Relaxed crystal structures

Mg2Al2Po5 (P-3m1), relaxed in r2SCAN:
{"group": "P-3m1", "cell": {"a": 4.373, "c": 18.163}, "sites": [["Mg", "2d", "1/3", "2/3", 0.0986], ["Al", "2d", "1/3", "2/3", 0.6728], ["Po", "1a", 0, 0, 0], ["Po", "2d", "1/3", "2/3", 0.3961], ["Po", "2d", "1/3", "2/3", 0.8171]]}

Mg2Al2Po5 (C2), relaxed in r2SCAN:
{"group": "C2", "cell": {"a": 13.97, "b": 6.419, "c": 9.853, "beta": 132.83}, "sites": [["Mg", "4c", 0.3976, 0, 0.19], ["Al", "4c", 0.7959, -0.0333, 0.4002], ["Po", "4c", 0.1865, 0.2263, 0.1035], ["Po", "4c", 0.8916, 0.7538, 0.711], ["Po", "2b", 0, 0.2139, 0.5]]}
